Relaxed surfaces of CsLu2CuSe4 (Cmcm)

Miller indices refer to the conventional cell with roughly a = 4.1 Å, b = 14.4 Å, c = 13.9 Å. A slab's termination, or an adsorbate's site, needn't be the most stable one. Unless it was free, the lattice is the bulk crystal's, which may come from another functional.

A (130) slab (8 Cs, 8 Cu, 16 Lu and 32 Se atoms), relaxed in r2SCAN with the first 22 atoms held:
64
Lattice="9.4543 0 0 0 14.3031 0 0 0 28.8005" pbc="T T F"
Lu 6.924 8.051 12.534
Lu 6.924 13.404 12.534
Se 4.135 0 12.844
Se 4.135 7.152 12.844
Lu 1.346 0.899 13.154
Lu 1.346 6.252 13.154
Se 8.119 1.487 13.556
Se 8.119 5.665 13.556
Se 1.943 3.576 13.664
Cs 5.326 3.576 13.862
Cu 9.09 3.576 14.385
Cu 5.975 10.727 14.416
Cs 0.284 10.727 14.939
Se 3.667 10.727 15.137
Se 6.945 8.638 15.245
Se 6.945 12.816 15.245
Lu 4.264 8.051 15.647
Lu 4.264 13.404 15.647
Se 1.475 0 15.957
Se 1.475 7.152 15.957
Lu 8.141 0.899 16.267
Lu 8.141 6.252 16.267
Cs 5.631 10.727 8.357
Se 2.807 8.489 8.818
Cu 1.94 10.727 8.759
Se 9.033 10.727 8.844
Se 2.807 12.966 8.818
Lu 0.208 8.114 9.697
Lu 0.208 13.341 9.697
Se 6.808 7.21 9.885
Se 6.808 14.244 9.885
Se 4.5 3.576 10.134
Lu 4.048 0.795 10.211
Lu 4.048 6.356 10.211
Cs 7.959 3.576 10.344
Se 1.338 1.488 10.441
Se 1.338 5.664 10.441
Cu 8.678 10.727 11.245
Cu 2.363 3.576 11.269
Cs 3.057 10.727 11.802
Se 6.373 10.727 11.976
Se 0.211 8.708 12.272
Se 0.211 12.746 12.272
Se 5.4 1.557 16.529
Se 5.4 5.595 16.529
Se 8.691 3.576 16.824
Cs 2.553 3.576 16.999
Cu 3.247 10.727 17.531
Cu 6.387 3.576 17.556
Se 4.272 8.639 18.359
Se 4.272 12.815 18.359
Cs 7.106 10.727 18.456
Lu 1.562 7.947 18.589
Lu 1.562 13.508 18.589
Se 1.11 10.727 18.666
Se 8.257 0.059 18.916
Se 8.257 7.093 18.916
Lu 5.402 0.962 19.103
Lu 5.402 6.19 19.103
Se 2.803 1.338 19.983
Cu 3.67 3.576 20.042
Se 6.031 3.576 19.956
Se 2.803 5.814 19.983
Cs 9.433 3.576 20.443

A (130) slab (16 Cs, 16 Cu, 32 Lu and 64 Se atoms), relaxed in r2SCAN with the first 48 atoms held:
128
Lattice="14.3031 0 0 0 18.9086 0 0 0 28.6334" pbc="T T F"
Se 0 7.979 12.123
Se 7.152 7.979 12.123
Se 0 17.433 12.123
Se 7.152 17.433 12.123
Lu 0.899 1.313 12.433
Lu 6.252 1.313 12.433
Lu 0.899 10.768 12.433
Lu 6.252 10.768 12.433
Se 1.487 3.994 12.835
Se 5.665 3.994 12.835
Se 1.487 13.449 12.835
Se 5.665 13.449 12.835
Se 3.576 0.716 12.943
Se 3.576 10.171 12.943
Cs 3.576 6.788 13.141
Cs 3.576 16.242 13.141
Cu 3.576 3.024 13.664
Cu 10.727 6.139 13.695
Cu 3.576 12.478 13.664
Cu 10.727 15.594 13.695
Cs 10.727 2.376 14.218
Cs 10.727 11.83 14.218
Se 10.727 8.447 14.416
Se 10.727 17.901 14.416
Se 8.638 5.169 14.524
Se 12.816 5.169 14.524
Se 8.638 14.623 14.524
Se 12.816 14.623 14.524
Lu 8.051 7.85 14.926
Lu 13.404 7.85 14.926
Lu 8.051 17.304 14.926
Lu 13.404 17.304 14.926
Se 0 1.184 15.236
Se 7.152 1.184 15.236
Se 0 10.639 15.236
Se 7.152 10.639 15.236
Lu 0.899 3.973 15.546
Lu 6.252 3.973 15.546
Lu 0.899 13.427 15.546
Lu 6.252 13.427 15.546
Se 1.487 6.654 15.947
Se 5.665 6.654 15.947
Se 1.487 16.108 15.947
Se 5.665 16.108 15.947
Se 3.576 3.376 16.056
Se 3.576 12.83 16.056
Cs 3.576 9.447 16.253
Cs 3.576 18.902 16.253
Se 13.375 9.317 7.85
Se 8.085 9.363 7.857
Se 8.219 18.811 7.96
Se 14.139 0.337 8.229
Se 10.701 2.975 8.185
Se 10.743 12.406 8.219
Cs 3.662 13.52 8.745
Lu 8.067 2.432 8.926
Lu 13.217 2.933 8.938
Lu 13.298 11.781 8.882
Lu 8.151 11.857 8.901
Se 7.132 5.26 9.213
Se 0.045 5.383 9.236
Se 0.04 14.724 9.207
Se 7.158 14.73 9.2
Cs 3.634 4.231 9.416
Se 3.586 7.65 9.36
Lu 0.896 8.238 9.431
Lu 6.315 8.162 9.415
Lu 6.455 17.516 9.442
Se 3.686 16.905 9.549
Lu 1.048 17.175 9.643
Se 1.567 1.337 9.657
Se 5.568 1.322 9.808
Se 1.553 10.932 9.836
Se 5.619 10.877 9.842
Cs 10.709 8.922 10.142
Cs 10.901 18.463 10.198
Cu 3.527 0.189 10.529
Cu 10.686 3.447 10.536
Cu 3.573 9.767 10.513
Cu 10.736 12.913 10.549
Se 10.729 5.746 11.307
Se 10.735 15.221 11.298
Se 8.707 2.37 11.539
Se 12.787 2.454 11.515
Se 12.725 11.781 11.54
Se 8.726 11.823 11.552
Lu 8.059 5.148 11.737
Lu 8.078 14.557 11.737
Lu 13.387 5.237 11.804
Lu 13.338 14.485 11.768
Cu 10.654 8.739 16.776
Cu 10.729 18.322 16.77
Cu 3.568 5.658 16.866
Cu 3.587 15.109 16.886
Cs 10.923 14.573 17.338
Cs 10.752 4.921 17.471
Se 12.767 7.902 17.73
Se 8.665 17.267 17.746
Lu 7.896 1.104 17.828
Se 8.635 7.75 17.787
Se 12.827 17.329 17.756
Se 10.616 1.534 17.932
Lu 7.618 10.267 17.854
Lu 13.685 10.589 17.87
Lu 13.508 1.148 18.092
Se 0.047 3.925 18.246
Se 10.763 10.888 18.249
Se 7.07 3.832 18.282
Se 0.067 13.264 18.275
Se 7.029 13.231 18.401
Lu 6.136 6.523 18.495
Lu 0.907 6.601 18.472
Lu 0.992 16.152 18.498
Lu 6.191 16.235 18.504
Cu 9.126 12.413 18.556
Se 3.524 5.987 19.302
Se 3.627 15.455 19.313
Se 1.451 18.693 19.323
Cu 3.471 8.336 19.392
Se 1.282 9.25 19.405
Se 5.706 9.172 19.418
Cu 3.65 17.818 19.366
Se 5.837 18.79 19.375
Cs 3.49 2.615 19.669
Cs 3.482 12.072 19.657
Cs 10.782 8.289 20.595
Cs 10.746 18.138 20.636
Cu 13.243 1.576 20.699

A (001) slab (2 Cs, 2 Cu, 4 Lu and 8 Se atoms), relaxed in r2SCAN with the first 6 atoms held:
16
Lattice="4.0943 0 0 2.0472 7.1879 0 0 0 28.594" pbc="T T F"
Se 2.047 1.134 13.252
Cu 4.094 2.42 13.252
Cs 2.047 5.621 13.252
Se 4.094 3.696 15.342
Lu 2.047 1.919 15.929
Se 0 0 16.828
Se 2.047 3.621 8.11
Lu 4.094 5.15 9.032
Se 4.094 0.012 9.669
Lu 2.047 1.931 10.439
Se 4.094 3.676 11.223
Lu 4.094 5.287 17.736
Se 2.047 3.429 18.34
Cu 2.047 5.175 19.964
Se 4.094 6.117 20.457
Cs 4.094 1.745 20.64

A (011) slab (6 Cs, 6 Cu, 12 Lu and 24 Se atoms), relaxed in r2SCAN with the first 25 atoms held:
48
Lattice="4.0943 0 0 0 20.2791 0 0 0 32.3139" pbc="T T F"
Lu 2.047 4.421 12.822
Se 0 18.612 13.077
Se 2.047 11.618 13.26
Se 2.047 1.623 13.404
Cs 0 8.78 13.383
Cu 2.047 19.524 13.984
Lu 0 13.292 14.097
Se 0 5.147 14.813
Se 2.047 15.286 14.813
Lu 0 17.281 15.529
Cu 2.047 11.049 15.641
Cs 0 1.514 16.242
Se 2.047 8.671 16.222
Se 2.047 18.955 16.366
Se 0 11.961 16.548
Lu 2.047 5.873 16.804
Lu 0 9.516 17.892
Se 2.047 3.428 18.147
Se 0 16.713 18.329
Se 0 6.718 18.474
Cs 2.047 13.875 18.453
Cu 0 4.34 19.054
Lu 2.047 18.387 19.166
Se 0 0.103 19.882
Se 2.047 10.242 19.882
Se 0 6.805 8.046
Cs 2.047 3.487 8.275
Lu 2.047 8.173 9.213
Se 0 10.295 9.74
Se 2.047 0.248 9.865
Cu 0 6.086 10.372
Lu 2.047 12.112 10.677
Cs 2.047 17.017 10.771
Se 0 3.729 11.084
Se 0 13.899 11.09
Se 2.047 6.903 11.504
Lu 0 0.801 11.6
Lu 2.047 2.11 20.426
Cu 0 16.256 20.78
Se 0 13.737 21.017
Se 0 3.539 21.478
Cs 2.047 6.527 21.534
Se 2.047 17.132 21.792
Lu 0 10.986 21.986
Lu 2.047 14.514 22.452
Se 0 8.693 23.391
Se 2.047 12.119 23.669
Cu 2.047 9.728 23.767

A (131) slab (16 Cs, 16 Cu, 32 Lu and 64 Se atoms), relaxed in r2SCAN:
128
Lattice="14.8776 0 0 -3.3803 18.604 0 0 0 28.5465" pbc="T T F"
Se 14.686 0.469 8.384
Cs 10.391 3.103 9.011
Cs 8.513 12.398 9.014
Se 0.26 5.389 9.071
Se 7.637 5.464 9.096
Se -1.471 14.805 9.054
Se 5.919 14.778 9.07
Cs 0.062 17.984 9.17
Se 1.509 12.095 9.347
Lu 0.558 2.748 9.403
Lu -1.077 12.337 9.353
Cs 1.911 8.565 9.45
Cu 7.823 16.092 9.527
Se 3.226 2.798 9.598
Cu 9.51 6.779 9.588
Se 7.382 18.384 9.585
Se 9.136 9.095 9.667
Se 5.246 10.532 9.936
Lu 4.905 17.256 9.926
Se 6.965 1.246 9.956
Lu 6.615 7.897 9.96
Se 2.623 15.603 10.009
Se 11.713 6.189 10.121
Se 4.354 6.281 10.069
Lu 4.013 13.123 10.095
Se 9.998 15.415 10.055
Lu 5.698 3.769 10.16
Cu 0.606 14.309 10.332
Cu 2.283 4.967 10.386
Lu 10.025 18.106 10.565
Lu 11.522 8.689 11.045
Se 12.023 11.59 11.184
Se 13.712 2.596 11.507
Lu -0.875 5.424 11.556
Lu 12.172 14.825 11.617
Cu 8.612 9.26 12.04
Cu 6.915 18.58 11.964
Se -0.811 8.165 12.141
Se -2.482 17.464 12.096
Cs 9.198 5.47 12.621
Se 6.648 7.895 12.614
Cs 7.544 14.843 12.575
Se 4.942 17.178 12.572
Lu 7.23 1.141 12.743
Se 9.79 2.221 12.729
Se 1.697 5.277 12.742
Lu 5.508 10.456 12.72
Se 8.093 11.539 12.67
Se -0.031 14.526 12.661
Lu 4.231 6.297 12.81
Cs 0.748 11.224 12.753
Se 4.093 13.072 12.812
Lu 2.504 15.656 12.76
Cs 2.316 1.921 12.896
Se 5.802 3.776 12.887
Se 3.171 8.825 13.037
Se 1.459 18.16 13.007
Se 8.929 17.994 13.216
Cu -0.535 16.793 13.445
Cu 1.141 7.518 13.523
Se 10.503 8.633 13.49
Lu 12.325 2.059 13.898
Lu 10.571 11.453 13.866
Se 10.959 14.239 14.157
Se 12.599 5.057 14.389
Lu 11.233 17.237 14.648
Lu 12.987 7.843 14.681
Cu 7.54 11.778 15.023
Cu 9.215 2.503 15.101
Se -1.823 10.663 15.056
Se 14.629 1.302 15.33
Se 7.221 1.136 15.539
Se 5.509 10.471 15.51
Se 4.588 6.224 15.734
Lu 4.449 12.999 15.736
Se 2.878 15.52 15.659
Cs 6.364 17.375 15.65
Lu 6.176 3.64 15.786
Cs 7.932 8.072 15.794
Lu 3.173 8.839 15.827
Se 6.984 14.019 15.805
Se -1.11 17.075 15.817
Lu 1.451 18.155 15.804
Se 8.711 4.769 15.886
Se 0.587 7.757 15.877
Se 2.032 11.401 15.933
Cs -0.518 13.826 15.926
Se 3.739 2.118 15.975
Cs 1.136 4.453 15.971
Se 9.492 11.131 16.406
Se 11.162 1.832 16.451
Cu 0.068 10.036 16.506
Cu 1.765 0.715 16.583
Lu 11.386 4.47 16.93
Lu 9.556 13.872 16.991
Se 9.846 16.7 17.039
Se 11.535 7.706 17.363
Lu 12.036 10.607 17.502
Lu 13.533 1.19 17.981
Cu 8.075 4.986 18.214
Cu 6.397 14.329 18.16
Se 11.845 13.107 18.425
Lu 2.982 15.527 18.386
Se 6.057 3.692 18.537
Se 13.56 3.881 18.492
Lu 4.667 6.173 18.452
Se 4.327 13.015 18.478
Lu 3.776 2.039 18.621
Se 3.434 8.764 18.611
Lu 2.066 11.399 18.587
Se 1.715 18.05 18.59
Se -0.456 10.201 18.879
Se 5.455 16.498 18.948
Se 1.299 0.912 18.962
Cu 0.857 3.204 19.02
Cu -0.83 12.517 18.959
Cs 6.77 10.731 19.096
Lu 8.122 16.548 19.143
Lu 9.757 6.959 19.193
Se 7.171 7.201 19.199
Cs 8.618 1.312 19.377
Se 2.761 4.518 19.477
Se 10.151 4.491 19.493
Cs 0.168 6.898 19.532
Se 1.043 13.831 19.451
Se 8.421 13.907 19.476
Cs -1.71 16.193 19.535
Se 12.252 0.223 20.163
